Relaxed structures: amorphous In70Zn18Sn12 oxide

A learned potential made each cell by melting and quenching, and DFT then relaxed it at 0 K.

A cell of the glass, with its volume free (In28O59Sn5Zn7), relaxed in r2SCAN+rVV10:
99
Lattice="10.8338 0 0 0 10.8338 0 0 0 10.8338" pbc="T T T"
O 5.321 1.59 0.025
O 6.845 4.529 0.123
O 1.487 7.404 0.067
O 0.101 1.71 0.553
In 8.643 8.309 0.629
In 6.983 2.57 0.836
O 3.785 4.671 0.759
O 4.274 7.274 0.897
O 2.3 10.118 0.899
O 6.998 7.158 1.13
O 4.968 9.796 1.051
In 9.39 0.446 1.303
O 3.02 2.192 1.433
In 1.129 3.1 1.578
O 0.928 5.134 1.55
In 2.697 6.284 1.823
In 0.727 8.964 1.774
O 7.683 9.987 1.795
In 3.786 0.334 2.082
In 7.364 5.337 2.075
O 9.899 7.769 2.142
In 5.718 8.292 2.281
Zn 4.168 3.641 2.421
O 8.326 1.902 2.458
O 6.122 3.579 2.536
O 9.233 4.728 2.617
O 10.671 10.608 2.848
O 1.598 7.598 3.153
In 10.586 6.194 3.299
O 5.277 0.305 3.624
In 7.38 0.364 3.559
O 0.813 2.621 3.575
O 3.422 5.189 3.563
Zn 9.458 3.099 3.683
O 6.477 6.329 3.714
O 4.315 8.04 3.78
O 2.533 10.719 3.83
O 3.899 2.65 4.246
Zn 5.918 3.042 4.368
Sn 0.671 0.695 4.475
Sn 4.666 6.273 4.767
In 2.502 8.651 4.821
In 2.205 3.741 4.882
O 0.785 5.24 4.882
O 9.727 1.483 5.033
O 7.787 9.821 5.025
O 9.459 6.972 5.056
In 3.87 0.791 5.221
O 7.065 1.807 5.273
O 8.746 4.154 5.29
O 0.668 9.651 5.38
In 7.55 5.885 5.54
O 5.578 4.529 5.599
In 9.573 8.993 5.555
O 1.825 1.587 6.034
O 3.219 6.992 6.098
O 5.872 7.021 6.216
O 3.772 9.671 6.379
In 6.708 0.088 6.546
Sn 8.72 2.526 6.513
In 10.427 5.492 6.543
O 4.921 1.271 7.024
O 2.639 3.984 6.974
In 5.31 3.349 7.31
O 10.45 3.464 7.273
O 8.594 6.087 7.407
Sn 4.798 8.164 7.47
O 6.558 9.137 7.471
O 8.301 0.876 7.561
Zn 2.68 5.826 7.689
O 9.697 9.022 7.695
O 7.365 3.457 7.785
Sn 1.36 2.613 7.894
Zn 3.448 10.774 8.037
O 0.802 6.292 8.159
In 7.997 7.913 8.39
O 10.828 1.209 8.708
O 3.778 7.047 8.833
O 1.924 9.557 8.94
Zn 9.212 10.688 8.878
O 2.726 1.457 9.001
O 4.624 4.2 9
In 0.343 8.224 9.038
In 7.914 4.976 9.139
O 6.535 6.601 9.065
O 4.664 9.656 9.134
O 1.566 3.717 9.726
O 7.849 9.478 9.847
Zn 9.784 2.443 9.851
O 9.541 7.107 9.912
O 9.572 4.268 10.118
In 1.24 0.324 10.199
In 3.627 2.938 10.302
In 0.391 5.51 10.255
In 5.097 5.843 10.331
In 3.307 8.639 10.427
In 6.2 10.573 10.385
O 8.234 1.314 10.502
O 10.403 9.804 10.792

A cell of the glass, with its volume free (In28O59Sn5Zn7), relaxed in r2SCAN+rVV10:
99
Lattice="10.9669 0 0 0 10.9669 0 0 0 10.9669" pbc="T T T"
O 6.191 0.178 0.047
O 9 0.801 0.192
In 7.261 1.929 0.27
In 1.399 4.772 0.288
O 0.73 0.515 0.56
O 3.124 3.389 0.557
O 8.435 3.729 0.558
In 6.581 4.944 0.764
O 1.986 9.112 0.849
O 0.162 3.116 0.868
O 9.819 9.16 1.173
O 2.373 6.486 1.332
In 6.788 9.569 1.304
O 10.743 5.669 1.466
In 0.465 7.737 1.551
O 4.743 8.96 1.577
Sn 9.993 0.057 1.734
In 1.632 2.041 1.857
Zn 3.093 10.125 2.012
O 6.335 2.102 2.088
O 8.037 5.725 2.09
In 9.619 4.066 2.358
O 5.219 4.861 2.379
In 4.459 2.835 2.503
O 3.251 0.994 2.657
O 8.185 10.662 2.71
In 3.382 5.792 3.001
O 0.048 1.061 3.093
O 7.042 8.223 3.076
O 2.558 3.756 3.201
O 10.63 8.165 3.487
In 6.744 6.105 3.622
In 5.078 8.798 3.727
Zn 8.806 8.825 3.687
In 7.06 1.256 3.848
O 8.6 2.867 3.778
O 3.112 9.476 3.9
O 10.837 4.486 4.157
O 4.811 6.835 4.222
O 1.952 6.339 4.449
O 5.119 2.109 4.452
In 10.835 6.558 4.773
O 5.748 10.439 4.829
In 3.746 0.452 4.894
In 10.301 1.537 4.95
O 8.688 6.179 4.969
Sn 1.693 4.216 5.085
O 6.305 4.918 5.323
Zn 2.248 8.359 5.332
O 8.339 0.682 5.41
O 1.406 2.261 5.509
In 8.18 4.025 5.512
O 8.662 8.82 5.741
O 3.523 4.541 5.804
Zn 7.198 10.14 6.105
In 4.984 3.146 6.306
O 2.467 10.339 6.26
O 9.665 2.867 6.364
In 4.759 6.173 6.358
O 0.58 7.86 6.457
O 10.916 0.378 6.599
O 3.618 7.824 6.643
O 3.757 1.567 6.824
O 0.681 5.097 6.79
Sn 8.33 7.035 6.769
O 6.932 2.775 6.961
In 10.337 9.488 7.08
Sn 1.803 1.104 7.26
O 6.447 7.304 7.276
Zn 8.3 1.39 7.379
O 8.669 5.108 7.441
Sn 10.446 3.849 7.874
O 7.509 10.632 7.942
O 5.168 4.736 8.024
In 3.373 9.389 7.966
O 9.426 7.867 8.19
O 0.838 2.441 8.525
In 0.963 6.685 8.453
In 7.183 4.039 8.634
O 2.48 0.111 8.904
O 8.983 2.636 8.912
O 10.593 10.378 9.134
O 2.111 8.267 9.235
In 6.204 7.302 9.367
O 4.85 8.92 9.397
Zn 6.329 10.295 9.351
O 10.802 4.973 9.465
O 2.422 5.51 9.564
In 4.1 4.35 9.831
O 7.547 5.769 9.902
In 10.573 1.616 10.044
In 9.404 8.983 10.055
Zn 1.385 10.063 10.158
O 5.976 3.383 10.299
O 10.741 7.386 10.43
O 7.42 8.633 10.488
O 4.978 6.228 10.716
In 9.401 5.749 10.802
In 3.454 7.775 10.924

A cell of the glass, with its volume free (In28O59Sn5Zn7), relaxed in r2SCAN+rVV10:
99
Lattice="10.8698 0 0 0 10.8698 0 0 0 10.8698" pbc="T T T"
O 7.101 2.114 0.125
O 8.689 4.945 0.156
O 3.202 6.876 0.2
O 8.966 10.505 0.34
O 5.687 5.263 0.398
O 4.106 2.879 0.466
O 9.931 2.34 0.616
O 0.942 8.893 0.638
O 3.736 10.48 0.67
O 5.925 8.6 0.896
O 1.417 1.164 0.993
In 9.716 8.587 1.066
In 5.918 3.355 1.373
O 2 4.606 1.359
In 1.435 6.682 1.368
Zn 6.097 6.804 1.543
In 8.366 1.174 1.652
In 0.772 2.892 1.914
In 1.995 10.227 1.908
O 10.294 6.725 1.973
Sn 9.028 5.122 2.086
In 5.207 10.095 2.228
O 7.766 3.478 2.451
O 6.711 0.577 2.848
O 9.212 9.412 2.843
O 7.603 6.331 2.855
O 4.824 6.194 2.982
O 3.413 9.168 3.004
O 10.369 4.063 3.129
In 3.205 4.736 3.125
O 4.963 3.548 3.254
O 9.511 1.313 3.479
O 2.123 6.504 3.598
O 1.166 10.712 3.749
O 2.069 3.028 3.764
O 6.097 8.848 3.862
In 8.138 8.066 3.994
Zn 6.063 5.26 4.12
In 4.196 7.69 4.271
O 4.498 0.363 4.359
In 8.098 2.682 4.351
Sn 10.141 10.457 4.351
Zn 4.123 2.222 4.495
Zn 2.747 10.203 4.857
In 0.479 3.636 5.042
Sn 6.377 10.634 4.956
O 10.547 8.574 5.097
O 7.255 4.404 5.288
O 8.263 9.908 5.279
In 1.193 7.142 5.491
O 7.02 1.512 5.74
O 10.825 5.491 5.823
O 8.171 7.119 5.797
O 2.922 8.339 5.802
O 9.471 3.078 5.911
O 5.214 6.603 5.854
O 4.417 3.383 5.983
O 10.31 0.196 6.363
O 2.652 0.237 6.541
In 8.868 5.215 6.517
O 5.661 9.512 6.557
O 1.368 2.982 6.778
In 6.065 4.01 7.022
O 2.474 5.705 7.034
Sn 6.552 7.586 7.022
In 9.675 8.965 7.014
In 8.699 1.468 7.162
Zn 3.684 7.136 7.377
In 1.012 1.087 7.452
In 3.165 3.601 7.596
O 0.432 7.595 7.574
O 7.145 5.702 7.814
In 4.107 10.367 7.759
O 8.047 8.341 8.1
O 7.402 2.933 8.264
In 0.822 5.395 8.267
O 9.682 4.961 8.495
O 7.804 0.273 8.571
O 4.218 1.564 8.576
O 10.162 1.931 8.686
O 4.759 4.456 8.716
O 5.246 7.41 8.669
O 2.944 8.75 8.773
O 10.373 9.683 9.027
In 6.194 1.411 9.249
O 1.653 0.376 9.311
Sn 1.049 8.492 9.322
O 2.004 3.969 9.358
Zn 6.11 5.737 9.457
O 5.495 10.163 9.461
In 8.922 3.296 9.792
Zn 9.257 6.399 9.777
In 7.549 9.468 9.781
O 0.483 6.684 10.088
In 10.637 0.628 10.283
In 3.101 1.346 10.444
In 4.349 8.55 10.388
In 3.519 4.794 10.563
O 8.311 7.74 10.721

A cell of the glass, with its volume free (In28O59Sn5Zn7), relaxed in r2SCAN+rVV10:
99
Lattice="10.8561 0 0 0 10.8561 0 0 0 10.8561" pbc="T T T"
In 4.689 6.2 0.095
O 10.515 4.844 0.234
O 3.948 8.272 0.152
O 0.528 7.918 0.332
In 9.146 8.401 0.298
O 1.892 10.368 0.389
O 1.74 2.353 0.471
In 8.75 3.761 0.532
Sn 6.304 0.938 0.754
O 2.896 5.308 0.81
O 4.748 1.906 1.513
O 5.874 9.948 1.482
In 0.268 6.286 1.606
In 9.624 0.753 1.651
In 2.721 1.014 1.751
O 8.96 6.879 1.827
Zn 0.873 9.543 1.923
O 7.249 4.091 1.984
O 9.533 9.588 1.976
O 5.423 6.727 2.086
O 9.74 2.808 2.219
Zn 7.225 6.014 2.194
In 4.207 8.715 2.205
O 7.577 1.065 2.379
O 0.612 0.72 2.714
In 2.975 5.124 2.9
O 0.484 7.999 3.046
O 3.02 10.242 3.022
O 0.889 4.923 3.081
O 2.838 2.796 3.155
In 0.737 2.759 3.257
O 3.157 7.192 3.395
Zn 6.716 10.271 3.444
In 4.929 2.672 3.466
In 8.092 2.955 3.542
In 9.204 8.045 3.626
O 4.631 4.692 4.064
O 5.32 8.996 4.088
In 5.269 6.908 4.224
O 7.356 6.432 4.262
O 5.533 0.874 4.428
In 1.614 7.909 4.742
O 8.07 9.47 4.682
Zn 4.005 10.434 4.768
O 9.163 4.118 4.871
O 6.501 3.202 5.003
Zn 0.27 5.094 5.015
O 10.048 6.754 5.046
O 8.64 1.407 5.176
O 0.734 3.1 5.382
Zn 9.491 10.546 5.537
O 1.831 6.075 5.69
O 0.181 9.391 5.841
Sn 8.455 5.749 5.854
O 2.953 9.058 5.872
Sn 6.739 1.491 6.089
In 5.181 4.526 6.167
O 4.778 6.603 6.198
O 3.163 0.917 6.367
In 9.782 2.778 6.568
Zn 7.25 9.152 6.669
O 8.286 7.447 6.938
O 5.934 10.702 6.924
In 2.058 2.662 7.02
O 3.372 4.225 7.015
In 1.649 10.397 6.986
O 9.836 4.815 7.219
O 6.932 5.033 7.218
In 4.296 8.254 7.316
O 5.423 2.435 7.457
O 8.839 10.155 7.455
O 0.388 1.472 7.628
Sn 2.261 5.818 7.6
O 8.039 2.122 7.695
In 10.12 8.428 7.685
Sn 4.42 0.726 8.127
O 0.745 7.02 8.222
O 6.132 8.401 8.236
O 3.393 9.845 8.435
In 7.325 6.624 8.706
O 1.444 4.351 8.758
O 3.377 6.975 8.787
O 0.68 9.788 8.777
O 2.909 1.844 8.932
In 6.64 3.483 8.912
In 8.553 0.582 9.092
In 10.352 5.471 9.14
O 9.223 7.383 9.377
O 8.153 4.751 9.627
O 5.439 0.336 9.837
In 1.075 0.932 9.823
O 4.9 4.361 9.851
In 2.099 8.577 9.912
In 2.902 3.671 10.251
In 5.873 9.097 10.254
O 9.975 1.204 10.476
O 7.438 2.167 10.472
O 7.867 9.999 10.454
O 6.563 7.098 10.571

A cell of the glass, with its volume free (In28O59Sn5Zn7), relaxed in r2SCAN+rVV10:
99
Lattice="10.8494 0 0 0 10.8494 0 0 0 10.8494" pbc="T T T"
Sn 6.017 8.212 0.03
In 9.833 9.767 0.276
O 8.196 3.41 0.435
O 4.141 7.282 0.397
O 2.547 4.895 0.599
O 3.181 10.403 0.564
In 1.82 1.27 0.793
In 7.827 5.536 0.791
Zn 6.932 0.825 0.998
O 1.247 7.473 1.093
O 6.041 9.873 1.123
In 4.245 3.332 1.199
O 9.982 5.522 1.295
O 0.04 2.583 1.41
O 0.49 10.654 1.595
O 8.551 0.146 1.727
O 6.674 7.23 1.673
O 9.169 8.341 1.664
O 5.745 1.979 2.07
In 2.919 6.293 2.108
Sn 10.535 7.16 2.441
O 3.001 1.986 2.456
O 7.137 4.919 2.636
Zn 9.99 1.039 2.701
In 7.523 9.418 2.728
O 4.298 4.675 2.897
In 10.485 4.063 2.972
In 4.288 0.415 3.108
O 1.165 5.89 3.225
In 7.027 3.032 3.333
Sn 5.873 6.342 3.326
Zn 1.199 10.036 3.251
O 4.14 7.328 3.453
O 9.032 2.567 3.558
O 5.997 10.513 3.811
O 0.26 8.41 3.965
O 9.574 5.987 4.058
O 2.866 9.984 4.136
In 3.176 3.35 4.212
O 7.046 7.946 4.176
O 1.14 3.529 4.342
O 0.139 0.514 4.417
O 8.398 10.304 4.741
Zn 3.377 8.225 4.955
O 3.92 1.492 5.051
O 6.468 5.619 5.085
In 0.477 6.451 5.19
O 6.733 2.694 5.345
Zn 0.567 2.128 5.495
In 8.184 6.769 5.526
In 6.477 9.601 5.61
In 10.238 9.697 5.554
In 8.419 1.421 5.672
O 3.944 4.212 5.936
O 2.197 7.17 6.141
O 9.767 2.915 6.179
In 2.853 10.839 6.237
O 4.435 9.246 6.272
O 9.906 7.769 6.469
In 5.245 1.88 6.636
In 5.86 4.916 6.825
O 6.775 0.434 6.938
O 0.459 5.257 6.927
O 1.159 9.695 6.89
O 1.554 1.569 7.049
O 7.036 8.07 7.034
In 2.67 5.367 7.103
O 9.48 0.09 7.216
O 8.173 5.494 7.342
Sn 9.718 4.213 7.653
Zn 5.068 8.111 7.718
O 4.64 6.245 7.92
O 3.893 0.86 7.976
O 5.636 3.339 8.048
In 0.743 7.929 7.987
In 0.365 0.352 8.369
In 8.354 7.424 8.575
In 7.902 0.118 8.682
Zn 2.614 2.424 8.68
O 8.607 2.782 8.668
O 2.688 4.309 8.81
O 2.188 7.017 9.244
O 10.231 7.003 9.3
O 4.965 9.102 9.376
O 10.55 4.269 9.511
In 6.779 3.185 9.713
O 0.683 9.501 9.656
O 0.952 1.811 9.774
O 8.037 9.174 9.797
In 4.534 0.272 9.912
In 3.991 5.586 9.873
O 9.488 0.67 9.994
O 6.479 1.106 9.956
O 7.017 6.615 9.979
In 0.771 5.77 10.448
O 3.578 2.072 10.522
Sn 9.909 2.608 10.454
In 2.467 8.64 10.646
O 5.537 4.471 10.832
